Relaxed surfaces of HfMoNb2 (F-43m)

Miller indices refer to the conventional cell with roughly a = 6.6 Å. A slab's termination, or an adsorbate's site, needn't be the most stable one. Unless it was free, the lattice is the bulk crystal's, which may come from another functional.

A (110) slab (7 Hf, 7 Mo and 14 Nb atoms), relaxed in r2SCAN:
28
Lattice="4.6744 0 0 0 6.6106 0 0 0 29.0233" pbc="T T F"
Hf 0 0.011 7.474
Nb 2.337 4.922 7.509
Mo 2.337 1.668 7.739
Nb 0 3.32 7.688
Nb 0 1.656 9.809
Mo 0 4.959 9.797
Nb 2.337 6.593 9.812
Hf 2.337 3.327 9.892
Mo 2.337 1.641 12.195
Nb 0 3.302 12.189
Nb 2.337 4.972 12.2
Hf 0 6.604 12.164
Nb 2.337 0.006 14.512
Nb 0 1.656 14.512
Hf 2.337 3.294 14.512
Mo 0 4.945 14.512
Mo 2.337 1.641 16.828
Nb 0 3.302 16.834
Nb 2.337 4.972 16.823
Hf 0 6.604 16.859
Hf 2.337 3.327 19.131
Nb 0 1.656 19.214
Mo 0 4.959 19.227
Nb 2.337 6.593 19.211
Mo 2.337 1.668 21.285
Nb 0 3.32 21.335
Hf 0 0.011 21.55
Nb 2.337 4.922 21.515

A (111) slab (8 Hf, 8 Mo and 16 Nb atoms), relaxed in r2SCAN with the first 14 atoms held:
32
Lattice="4.6744 0 0 0 8.0963 0 0 0 30.2666" pbc="T T F"
Nb 2.337 1.349 12.271
Nb 0 5.398 12.271
Mo 0 0 13.225
Mo 2.337 4.048 13.225
Hf 0 2.699 14.179
Hf 2.337 6.747 14.179
Nb 2.337 1.349 15.133
Nb 0 5.398 15.133
Nb 0 0 16.087
Nb 2.337 4.048 16.087
Mo 0 2.699 17.042
Mo 2.337 6.747 17.042
Hf 2.337 1.349 17.996
Hf 0 5.398 17.996
Nb 0 0.063 7.79
Nb 0 2.596 8.637
Nb 2.337 6.766 8.659
Mo 2.337 1.248 9.412
Mo 0 5.526 9.435
Hf 2.337 4.011 10.233
Hf 0 0.02 10.485
Nb 0 2.71 11.261
Nb 2.337 6.72 11.342
Nb 0 0.025 18.919
Nb 2.337 4.025 18.977
Nb 2.337 6.719 19.786
Nb 0 2.73 19.951
Mo 2.337 1.213 20.734
Mo 0 5.447 20.922
Hf 0 0.111 21.761
Hf 2.337 3.72 21.804
Nb 2.337 6.474 22.309

A (311) slab (7 Hf, 7 Mo and 14 Nb atoms), relaxed in r2SCAN with the first 10 atoms held:
28
Lattice="4.6744 0 0 -2.3372 7.7516 0 0 0 28.454" pbc="T T F"
Mo 0 5.638 11.985
Nb 0 2.819 12.483
Nb 0 0 12.981
Hf 2.337 4.933 13.48
Mo 2.337 2.114 13.978
Nb 0 7.047 14.476
Nb 0 4.228 14.974
Hf 0 1.409 15.473
Mo 2.337 6.342 15.971
Nb 2.337 3.523 16.469
Hf 0 0.252 7.624
Mo 2.337 5.314 8.271
Nb 2.337 2.124 8.713
Nb 0 7.021 8.881
Hf 0 4.256 9.412
Mo 0 1.441 10.014
Nb 2.337 6.411 10.506
Nb 2.337 3.596 10.918
Hf 2.337 0.726 11.471
Nb 2.337 0.745 17.01
Hf 0 5.636 17.431
Mo 0 2.844 17.997
Nb 0 0.062 18.436
Nb 2.337 4.879 18.963
Hf 2.337 1.918 19.562
Mo 0 6.829 19.871
Nb 0 4.173 20.185
Nb 2.337 6.601 20.942

A (331) slab (7 Hf, 7 Mo and 14 Nb atoms), relaxed in r2SCAN with the first 10 atoms held:
28
Lattice="4.6744 0 0 2.3372 10.1877 0 0 0 25.2369" pbc="T T F"
Nb 2.337 0.536 10.912
Mo 2.337 9.115 11.291
Hf 4.674 7.507 11.671
Nb 2.337 5.898 12.05
Nb 4.674 4.29 12.429
Mo 2.337 2.681 12.808
Hf 4.674 1.072 13.187
Nb 4.674 9.651 13.566
Nb 2.337 8.043 13.945
Mo 4.674 6.434 14.325
Nb 1.987 4.929 7.833
Nb 4.55 3.135 8.078
Mo 2.34 1.712 8.475
Hf 2.38 10.176 8.6
Nb 4.735 8.492 8.959
Nb 2.339 7.069 9.489
Mo 4.629 5.392 9.634
Hf 2.285 3.782 10.254
Nb 4.647 2.155 10.538
Hf 2.346 4.818 14.63
Nb 4.682 3.187 15.092
Nb 2.342 1.538 15.472
Mo 2.337 10.099 15.755
Hf 4.667 8.594 16.3
Nb 2.331 6.932 16.598
Nb 4.682 5.297 16.798
Mo 2.348 3.73 17.028
Hf 4.687 1.963 17.549

A (210) slab (14 Hf, 14 Mo and 28 Nb atoms), relaxed in r2SCAN:
56
Lattice="6.6106 0 0 0 14.7818 0 0 0 25.3473" pbc="T T F"
Nb 1.623 2.428 7.761
Mo 4.961 2.165 7.955
Hf 0.018 0.042 8.205
Nb 3.243 0.097 8.387
Hf 3.327 7.457 8.381
Nb 6.597 7.272 8.541
Nb 4.968 5.17 8.899
Nb 1.723 12.633 8.928
Mo 1.685 5.268 9.081
Mo 4.929 12.686 9.115
Hf 6.582 10.392 9.548
Nb 0.014 2.992 9.791
Hf 3.294 3.035 9.823
Nb 3.312 10.509 9.755
Nb 4.95 0.742 10.432
Mo 1.661 0.752 10.442
Nb 1.63 8.14 10.429
Mo 4.974 8.091 10.432
Nb 0.012 13.284 11.133
Nb 3.306 5.956 11.191
Hf 3.302 13.314 11.221
Hf 6.606 5.95 11.28
Mo 1.658 11.09 11.805
Nb 4.95 11.084 11.83
Nb 1.622 3.742 12.022
Mo 4.988 3.712 11.98
Hf 0.02 1.478 12.674
Nb 3.298 1.478 12.674
Hf 3.304 8.869 12.674
Nb 6.602 8.869 12.674
Nb 1.622 13.996 13.326
Mo 4.988 14.026 13.367
Mo 1.658 6.648 13.543
Nb 4.95 6.654 13.518
Hf 3.302 4.424 14.126
Hf 6.606 11.788 14.067
Nb 0.012 4.454 14.214
Nb 3.306 11.782 14.156
Mo 1.661 2.205 14.906
Nb 4.95 2.215 14.915
Nb 1.63 9.598 14.918
Mo 4.974 9.647 14.916
Hf 3.294 14.704 15.525
Nb 3.312 7.229 15.592
Nb 0.014 14.746 15.556
Hf 6.582 7.346 15.799
Mo 4.929 5.053 16.232
Mo 1.685 12.47 16.266
Nb 1.723 5.105 16.42
Nb 4.968 12.568 16.449
Nb 6.597 10.466 16.807
Nb 3.243 2.86 16.96
Hf 3.327 10.281 16.966
Hf 0.018 2.914 17.142
Mo 4.961 0.791 17.392
Nb 1.623 0.528 17.586
